Relaxed crystal structures

Co21Ge2B6 (Fm-3m), relaxed in r2SCAN:
{"group": "Fm-3m", "cell": {"a": 10.384}, "sites": [["Co", "4a", 0, 0, 0], ["Co", "32f", 0.3802, 0.3802, 0.3802], ["Co", "48h", 0, 0.1698, 0.1698], ["Ge", "8c", 0.25, 0.25, 0.25], ["B", "24e", 0.2788, 0, 0]]}

Ta6Co16Ge7 (Fm-3m), relaxed in r2SCAN:
{"group": "Fm-3m", "cell": {"a": 11.321}, "sites": [["Ta", "24e", 0.2997, 0, 0], ["Co", "32f", 0.1188, 0.1188, 0.1188], ["Co", "32f", 0.3299, 0.3299, 0.3299], ["Ge", "4a", 0, 0, 0], ["Ge", "24d", 0, 0.25, 0.25]]}

Hf6Co16Ge7 (Fm-3m), relaxed in r2SCAN:
{"group": "Fm-3m", "cell": {"a": 11.497}, "sites": [["Hf", "24e", 0.2932, 0, 0], ["Co", "32f", 0.1202, 0.1202, 0.1202], ["Co", "32f", 0.3267, 0.3267, 0.3267], ["Ge", "4a", 0, 0, 0], ["Ge", "24d", 0, 0.25, 0.25]]}

CoGeS (P21/c), relaxed in r2SCAN:
{"group": "P2_1/c", "cell": {"a": 5.699, "b": 5.673, "c": 5.723, "beta": 112.07}, "sites": [["Co", "4e", 0.2082, 0.0106, 0.1983], ["Ge", "4e", 0.3555, 0.6344, 0.1257], ["S", "4e", 0.1534, 0.1296, 0.8191]]}

Mn6Co5Ge (Cmmm), relaxed in r2SCAN:
{"group": "Cmmm", "cell": {"a": 4.089, "b": 12.277, "c": 5.793}, "sites": [["Mn", "4k", 0, 0, 0.2383], ["Mn", "8n", 0, 0.3287, 0.245], ["Co", "2b", 0.5, 0, 0], ["Co", "4i", 0, 0.1653, 0], ["Co", "4j", 0, 0.1653, 0.5], ["Ge", "2c", 0.5, 0, 0.5]]}

Mn6Co5Ge (P3m1), relaxed in r2SCAN:
{"group": "P3m1", "cell": {"a": 4.075, "c": 10.016}, "sites": [["Ge", "1a", 0, 0, 0], ["Mn", "1b", "1/3", "2/3", 0.1038], ["Mn", "1c", "2/3", "1/3", 0.1924], ["Co", "1a", 0, 0, 0.262], ["Mn", "1b", "1/3", "2/3", 0.3569], ["Co", "1c", "2/3", "1/3", 0.4325], ["Mn", "1a", 0, 0, 0.5146], ["Co", "1b", "1/3", "2/3", 0.6002], ["Mn", "1c", "2/3", "1/3", 0.6792], ["Co", "1a", 0, 0, 0.7635], ["Mn", "1b", "1/3", "2/3", 0.8422], ["Co", "1c", "2/3", "1/3", 0.9363]]}

CoGeS (Pbca), relaxed in r2SCAN:
{"group": "Pbca", "cell": {"a": 5.746, "b": 5.761, "c": 10.29}, "sites": [["Co", "8c", 0.9858, 0.1106, 0.3779], ["Ge", "8c", 0.3511, 0.2518, 0.4229], ["S", "8c", 0.1165, -0.0114, 0.1756]]}
